Relaxed surfaces of WRe2Ga3Si3 (Pmmn)

Miller indices refer to the conventional cell with roughly a = 3.2 Å, b = 9.6 Å, c = 8.1 Å. A slab's termination, or an adsorbate's site, needn't be the most stable one. Unless it was free, the lattice is the bulk crystal's, which may come from another functional.

A (001) slab (6 Ga, 4 Re, 6 Si and 2 W atoms), relaxed in RPBE:
18
Lattice="3.1934 0 0 0 9.8132 0 0 0 21.5824" pbc="T T F"
Ga 2.395 2.453 7.416
Ga 2.395 5.616 7.381
Ga 2.395 9.104 7.381
W 0.798 7.36 8.826
Re 0.798 0.853 8.992
Re 0.798 4.054 8.992
Si 2.395 5.71 10.084
Si 2.395 9.01 10.084
Si 2.395 2.453 10.176
Si 0.798 7.36 11.407
Si 0.798 0.804 11.498
Si 0.798 4.103 11.498
Re 2.395 5.759 12.591
Re 2.395 8.961 12.591
W 2.395 2.453 12.757
Ga 0.798 0.71 14.202
Ga 0.798 4.197 14.202
Ga 0.798 7.36 14.166

A (001) slab with C added as an adsorbate (1 C, 12 Ga, 8 Re, 12 Si and 4 W atoms), relaxed in RPBE with the first 18 atoms held:
37
Lattice="6.3868 0 0 0 9.8132 0 0 0 21.5824" pbc="T T F"
Ga 2.395 5.616 6.131
Ga 5.588 5.616 6.131
Ga 2.395 9.104 6.131
Ga 5.588 9.104 6.131
Ga 2.395 2.453 6.166
Ga 5.588 2.453 6.166
W 0.798 7.36 7.576
W 3.992 7.36 7.576
Re 0.798 0.853 7.742
Re 3.992 0.853 7.742
Re 0.798 4.054 7.742
Re 3.992 4.054 7.742
Si 2.395 5.71 8.834
Si 5.588 5.71 8.834
Si 2.395 9.01 8.834
Si 5.588 9.01 8.834
Si 2.395 2.453 8.926
Si 5.588 2.453 8.926
Si 3.992 7.36 10.147
Si 3.992 0.747 10.239
Si 3.992 4.16 10.239
Si 0.798 7.36 10.216
Si 0.798 0.763 10.253
Si 0.798 4.144 10.253
Re 2.39 5.771 11.355
Re 5.593 5.771 11.355
Re 2.39 8.949 11.355
Re 5.593 8.949 11.355
W 2.381 2.453 11.516
W 5.602 2.453 11.516
Ga 3.992 0.625 12.863
Ga 3.992 4.281 12.863
Ga 3.991 7.36 12.859
C 0.799 2.453 12.952
Ga 0.798 0.45 13.124
Ga 0.798 4.457 13.124
Ga 0.798 7.36 13.908

A (001) slab with C added as an adsorbate (1 C, 12 Ga, 8 Re, 12 Si and 4 W atoms), relaxed in RPBE with the first 18 atoms held:
37
Lattice="6.3868 0 0 0 9.8132 0 0 0 21.5824" pbc="T T F"
Ga 2.395 5.616 6.131
Ga 5.588 5.616 6.131
Ga 2.395 9.104 6.131
Ga 5.588 9.104 6.131
Ga 2.395 2.453 6.166
Ga 5.588 2.453 6.166
W 0.798 7.36 7.576
W 3.992 7.36 7.576
Re 0.798 0.853 7.742
Re 3.992 0.853 7.742
Re 0.798 4.054 7.742
Re 3.992 4.054 7.742
Si 2.395 5.71 8.834
Si 5.588 5.71 8.834
Si 2.395 9.01 8.834
Si 5.588 9.01 8.834
Si 2.395 2.453 8.926
Si 5.588 2.453 8.926
Si 0.8 4.114 10.241
Si 3.99 4.114 10.242
Si 0.8 7.371 10.154
Si 3.99 7.371 10.154
Si 0.748 0.798 10.265
Si 4.042 0.798 10.265
Re 2.395 5.769 11.323
Re 5.588 5.755 11.333
Re 2.395 9.017 11.379
Re 5.588 8.95 11.38
W 2.395 2.377 11.545
W 5.588 2.479 11.509
C 2.395 0.719 12.916
Ga 0.805 4.191 12.915
Ga 3.985 4.19 12.915
Ga 0.785 7.378 12.887
Ga 4.005 7.377 12.886
Ga 0.477 0.81 13.27
Ga 4.313 0.808 13.268

A (001) slab with O added as an adsorbate (12 Ga, 1 O, 8 Re, 12 Si and 4 W atoms), relaxed in RPBE with the first 18 atoms held:
37
Lattice="6.3868 0 0 0 9.8132 0 0 0 21.5824" pbc="T T F"
Ga 2.395 5.616 6.131
Ga 5.588 5.616 6.131
Ga 2.395 9.104 6.131
Ga 5.588 9.104 6.131
Ga 2.395 2.453 6.166
Ga 5.588 2.453 6.166
W 0.798 7.36 7.576
W 3.992 7.36 7.576
Re 0.798 0.853 7.742
Re 3.992 0.853 7.742
Re 0.798 4.054 7.742
Re 3.992 4.054 7.742
Si 2.395 5.71 8.834
Si 5.588 5.71 8.834
Si 2.395 9.01 8.834
Si 5.588 9.01 8.834
Si 2.395 2.453 8.926
Si 5.588 2.453 8.926
Si 3.992 7.337 10.145
Si 0.798 0.76 10.248
Si 3.992 0.805 10.228
Si 0.798 7.366 10.206
Si 3.992 4.125 10.252
Si 0.798 4.153 10.297
Re 2.397 5.77 11.344
Re 5.586 5.77 11.344
Re 2.407 8.983 11.334
Re 5.576 8.983 11.334
W 2.384 2.43 11.51
W 5.599 2.43 11.51
Ga 3.992 7.354 12.835
Ga 3.992 0.647 12.885
O 0.798 2.255 12.923
Ga 3.992 4.243 12.897
Ga 0.798 0.141 13.229
Ga 0.798 7.083 13.329
Ga 0.798 4.231 13.977

A (001) slab with O added as an adsorbate (12 Ga, 1 O, 8 Re, 12 Si and 4 W atoms), relaxed in RPBE with the first 18 atoms held:
37
Lattice="6.3868 0 0 0 9.8132 0 0 0 21.5824" pbc="T T F"
Ga 2.395 5.616 6.131
Ga 5.588 5.616 6.131
Ga 2.395 9.104 6.131
Ga 5.588 9.104 6.131
Ga 2.395 2.453 6.166
Ga 5.588 2.453 6.166
W 0.798 7.36 7.576
W 3.992 7.36 7.576
Re 0.798 0.853 7.742
Re 3.992 0.853 7.742
Re 0.798 4.054 7.742
Re 3.992 4.054 7.742
Si 2.395 5.71 8.834
Si 5.588 5.71 8.834
Si 2.395 9.01 8.834
Si 5.588 9.01 8.834
Si 2.395 2.453 8.926
Si 5.588 2.453 8.926
Si 0.798 7.36 10.146
Si 3.992 0.801 10.242
Si 3.992 4.105 10.242
Si 3.992 7.36 10.158
Si 0.798 0.756 10.281
Si 0.798 4.151 10.281
Re 2.401 5.761 11.338
Re 5.582 5.761 11.338
Re 2.401 8.959 11.338
Re 5.582 8.959 11.338
W 2.388 2.453 11.515
W 5.596 2.453 11.515
Ga 0.798 7.36 12.832
Ga 3.992 0.645 12.913
O 0.798 2.453 12.88
Ga 3.992 4.262 12.913
Ga 3.992 7.36 12.895
Ga 0.798 0.496 13.901
Ga 0.798 4.41 13.901

A (001) slab (12 Ga, 8 Re, 12 Si and 4 W atoms), relaxed in RPBE with the first 18 atoms held:
36
Lattice="6.3868 0 0 0 9.8132 0 0 0 21.5824" pbc="T T F"
Ga 2.395 5.616 6.131
Ga 5.588 5.616 6.131
Ga 2.395 9.104 6.131
Ga 5.588 9.104 6.131
Ga 2.395 2.453 6.166
Ga 5.588 2.453 6.166
W 0.798 7.36 7.576
W 3.992 7.36 7.576
Re 0.798 0.853 7.742
Re 3.992 0.853 7.742
Re 0.798 4.054 7.742
Re 3.992 4.054 7.742
Si 2.395 5.71 8.834
Si 5.588 5.71 8.834
Si 2.395 9.01 8.834
Si 5.588 9.01 8.834
Si 2.395 2.453 8.926
Si 5.588 2.453 8.926
Si 0.798 0.802 10.248
Si 3.992 0.803 10.246
Si 0.798 4.105 10.247
Si 3.992 4.104 10.247
Si 0.798 7.361 10.155
Si 3.992 7.36 10.156
Re 2.395 5.761 11.342
Re 5.588 5.761 11.342
Re 2.395 8.961 11.342
Re 5.588 8.961 11.342
W 2.395 2.454 11.505
W 5.588 2.454 11.505
Ga 0.798 0.711 12.949
Ga 3.992 0.711 12.945
Ga 0.798 4.198 12.947
Ga 3.992 4.198 12.948
Ga 0.798 7.36 12.91
Ga 3.992 7.361 12.916
